Relaxed surfaces of RbBa2TiFO4 (I4/mcm)

Miller indices refer to the conventional cell with roughly a = 7.6 Å, c = 11.3 Å. A slab's termination, or an adsorbate's site, needn't be the most stable one. Unless it was free, the lattice is the bulk crystal's, which may come from another functional.

A (101) slab (16 Ba, 8 F, 32 O, 8 Rb and 8 Ti atoms), relaxed in r2SCAN:
72
Lattice="7.833 0 0 -0.6221 13.1885 0 0 0 28.4854" pbc="T T F"
F 3.555 11.072 8.181
O 0.63 1.36 8.522
O 4.435 7.785 8.599
Ba 2.112 9.191 8.937
Ba 6.191 2.497 9.043
O 4.824 4.823 9.336
Rb 5.777 10.088 9.373
O 0.515 11.501 9.367
Rb 2.202 3.359 9.554
Ti 3.939 6.442 9.624
Ti -0.267 13.161 9.618
O 2.08 6.487 9.656
O 6.361 0.025 9.848
Ba 7.265 6.226 10.041
Ba 3.101 12.685 10.015
F -0.074 8.606 10.942
F 4.251 2.02 10.973
O 7.447 3.647 10.953
O 1.207 0.387 11.197
O 3.064 10.09 11.167
O 4.703 6.809 11.273
Ba 0.526 11.025 12.152
Ba 4.828 4.395 12.257
Ti 0.403 4.158 12.542
O 2.216 4.22 12.458
O 5.742 10.825 12.47
Rb 6.346 0.79 12.68
O 7.429 5.786 12.714
Rb 2.139 7.448 12.654
Ti 3.936 10.713 12.656
O 3.136 12.34 12.82
Ba 5.998 8.04 13.137
Ba 2.436 1.412 13.156
O 0.167 3.057 13.963
O 3.83 9.643 14.124
F -0.018 12.865 14.217
F 4.245 6.237 14.269
O 0.398 9.46 14.362
O 4.683 2.857 14.522
Ba 2.413 4.502 15.329
Ba 6.063 11.062 15.348
O 1.092 6.763 15.666
O 5.254 0.128 15.771
Rb 6.337 5.124 15.806
Ti 0.292 8.389 15.829
Rb 2.089 11.654 15.832
Ti 4.447 1.756 15.943
O 2.634 1.694 16.027
O 6.319 8.278 16.015
Ba 0.021 1.519 16.229
Ba 3.702 8.078 16.334
O -0.476 12.294 17.212
O 3.643 5.527 17.288
O 1.164 9.013 17.319
O 5.236 2.267 17.533
F 0.598 3.894 17.513
F 4.301 10.496 17.544
Ba 4.795 12.876 18.444
Ba 1.126 6.417 18.47
O 6.322 5.889 18.637
O 2.148 12.615 18.83
Rb 2.648 2.555 18.932
Ti 4.495 5.941 18.867
Ti 0.289 12.66 18.861
O 0.025 1.091 19.15
O 3.712 7.602 19.118
Rb 6.284 9.015 19.112
Ba 6.492 3.416 19.443
Ba 2.115 9.911 19.548
O -0.207 11.318 19.887
O 4.219 4.554 19.964
F 0.673 8.03 20.304

A (101) slab (8 Ba, 4 F, 16 O, 4 Rb and 4 Ti atoms), relaxed in r2SCAN with the first 15 atoms held:
36
Lattice="7.5155 0 0 -3.7578 6.8728 0 0 0 28.3817" pbc="T T F"
Ba 1.332 2.035 12.212
O -0.987 6.697 12.487
Ti 0 5.173 12.67
Rb 3.758 5.173 12.67
O -0.987 3.648 12.852
Ba 5.09 1.438 13.127
O 0.987 5.618 14.139
F 0 0.709 14.243
O 2.771 2.672 14.346
Ba -1.332 6.853 15.358
O 4.744 4.643 15.633
Rb 0 3.118 15.816
Ti 3.758 3.118 15.816
O 4.744 1.593 15.999
Ba 2.425 6.256 16.273
F -0.157 4.642 8.214
O 6.039 0.141 8.646
Ba 2.191 4.274 8.951
Rb 3.413 0.2 9.395
O 0.988 1.809 9.522
Ti -0.095 0.306 9.723
O 4.44 5.51 9.818
Ba -1.415 3.412 9.934
F 3.786 2.65 11.08
O 0.977 4.736 11.223
O 6.718 0.774 11.375
O 2.889 3.557 17.428
O 0.893 0.495 17.454
F 0.023 5.542 17.644
Ba -2.433 4.814 18.34
O -0.828 2.638 18.824
Rb 3.981 1.155 18.877
Ti 0.118 1.049 19.024
Ba 1.387 4.061 19.43
O 2.949 6.335 19.371
O 1.495 1.567 20.043

A (112) slab (12 Ba, 6 F, 24 O, 6 Rb and 6 Ti atoms), relaxed in r2SCAN:
54
Lattice="7.833 0 0 0 10.6286 0 0 0 27.6124" pbc="T T F"
Ba 5.788 0.807 8.135
Rb 0.744 5.221 8.195
O 7.822 2.413 8.308
O 6.428 9.396 9.163
O 6.509 6.612 9.376
Ba 4.143 7.822 9.409
O 1.434 7.823 9.469
F 3.635 0.045 9.664
F 3.298 5.229 9.823
Ti 7.476 8.03 9.843
O 5.673 2.34 10.134
Ti 7.505 2.589 10.06
Ba 3.096 2.647 10.543
O 0.429 4.072 10.797
O 0.56 1.305 10.996
O 7.566 8.124 11.674
Rb 5.691 5.259 11.751
Ba 1.728 6.085 11.83
Ba 1.821 9.87 11.75
Rb 5.708 10.604 11.921
O 4.021 7.927 11.959
O 3.106 4.037 12.925
O 3.14 1.273 12.976
Ba 0.545 2.643 13.342
O 5.743 2.684 13.608
F 0 0 13.806
Ti 3.947 2.679 13.812
F 0 5.314 13.806
Ti 3.886 7.949 13.8
O 2.09 7.945 14.004
Ba 7.288 7.985 14.27
O 4.693 9.355 14.636
O 4.727 6.591 14.687
Rb 2.125 0.025 15.692
O 3.812 2.701 15.653
Ba 6.105 4.543 15.783
Ba 6.012 0.759 15.862
O 0.267 2.504 15.939
Rb 2.142 5.37 15.862
O 7.273 9.323 16.617
O 7.404 6.557 16.816
Ba 4.737 7.981 17.069
O 2.16 8.289 17.479
Ti 0.328 8.04 17.553
Ti 0.357 2.599 17.77
F 4.535 5.399 17.79
F 4.198 10.584 17.948
O 6.399 2.806 18.144
Ba 3.69 2.807 18.204
O 1.324 4.017 18.236
O 1.405 1.233 18.45
O 0.012 8.215 19.304
Rb 7.09 5.408 19.417
Ba 2.045 9.821 19.478

A (100) slab (12 Ba, 6 F, 24 O, 6 Rb and 6 Ti atoms), relaxed in r2SCAN:
54
Lattice="7.5155 0 0 0 11.5091 0 0 0 26.0804" pbc="T T F"
Ba 2.815 0 8.125
Ba 4.701 5.755 8.125
O 4.792 1.78 8.356
O 2.723 3.975 8.356
O 2.723 7.534 8.356
O 4.792 9.729 8.356
F 0.36 0 9.273
Rb 0 2.877 9.294
Ti 3.758 2.877 9.34
F 7.156 5.755 9.273
Rb 0 8.632 9.294
Ti 3.758 8.632 9.34
O 2.827 1.602 10.269
O 4.689 4.152 10.269
O 4.689 7.357 10.269
O 2.827 9.907 10.269
Ba 5.324 0 10.489
Ba 2.192 5.755 10.489
Ba 1.426 0 11.757
Ba 6.09 5.755 11.757
O 6.537 1.723 12.026
O 0.979 4.032 12.026
O 0.979 7.477 12.026
O 6.537 9.786 12.026
F 3.758 0 13.04
Ti 0 2.877 13.04
Rb 3.758 2.877 13.04
F 3.758 5.755 13.04
Ti 0 8.632 13.04
Rb 3.758 8.632 13.04
O 0.979 1.723 14.055
O 6.537 4.032 14.055
O 6.537 7.477 14.055
O 0.979 9.786 14.055
Ba 6.09 0 14.324
Ba 1.426 5.755 14.324
Ba 2.192 0 15.591
Ba 5.324 5.755 15.591
O 4.689 1.602 15.811
O 2.827 4.152 15.811
O 2.827 7.357 15.811
O 4.689 9.907 15.811
Ti 3.758 2.877 16.74
Ti 3.758 8.632 16.74
F 7.156 0 16.807
Rb 0 2.877 16.787
F 0.36 5.755 16.807
Rb 0 8.632 16.787
O 2.723 1.78 17.724
O 4.792 3.975 17.724
O 4.792 7.534 17.724
O 2.723 9.729 17.724
Ba 4.701 0 17.955
Ba 2.815 5.755 17.955

A (110) slab (8 Ba, 4 F, 16 O, 4 Rb and 4 Ti atoms), relaxed in r2SCAN with the first 10 atoms held:
36
Lattice="7.833 0 0 -0.6221 7.8083 0 0 0 25.7558" pbc="T T F"
O 3.052 0.798 12.002
O 0.553 3.106 12.002
Ba 5.408 5.856 12.491
F 0 0 13.264
Rb 5.719 1.952 13.264
F 3.605 3.904 13.264
Rb 1.492 5.856 13.264
Ba 1.803 1.952 14.037
O 6.658 4.702 14.526
O 4.159 7.01 14.526
F 3.819 4.136 8.027
F 6.997 7.577 8.027
Rb 5.719 1.952 8.159
Rb 1.492 5.856 8.159
Ba 5.408 5.856 8.918
O 3.227 0.636 9.178
O 0.378 3.268 9.178
Ba 0.569 0.616 10.486
Ba 3.036 3.288 10.486
O 5.778 0.196 10.624
O 5.66 3.708 10.624
O -0.263 5.775 10.624
O 3.246 5.937 10.624
Ti 7.483 3.94 10.657
Ti 3.334 7.772 10.657
Ti 3.898 0.017 15.933
Ti -0.292 3.887 15.933
O 3.894 1.878 16.003
O 7.544 2.026 16.003
O 1.563 4.031 16.003
Ba 4.202 4.55 16.004
Ba 6.614 7.162 16.004
O 1.421 7.681 16.003
O 6.691 4.671 17.256
O 4.125 7.041 17.256
Ba 1.803 1.952 17.524
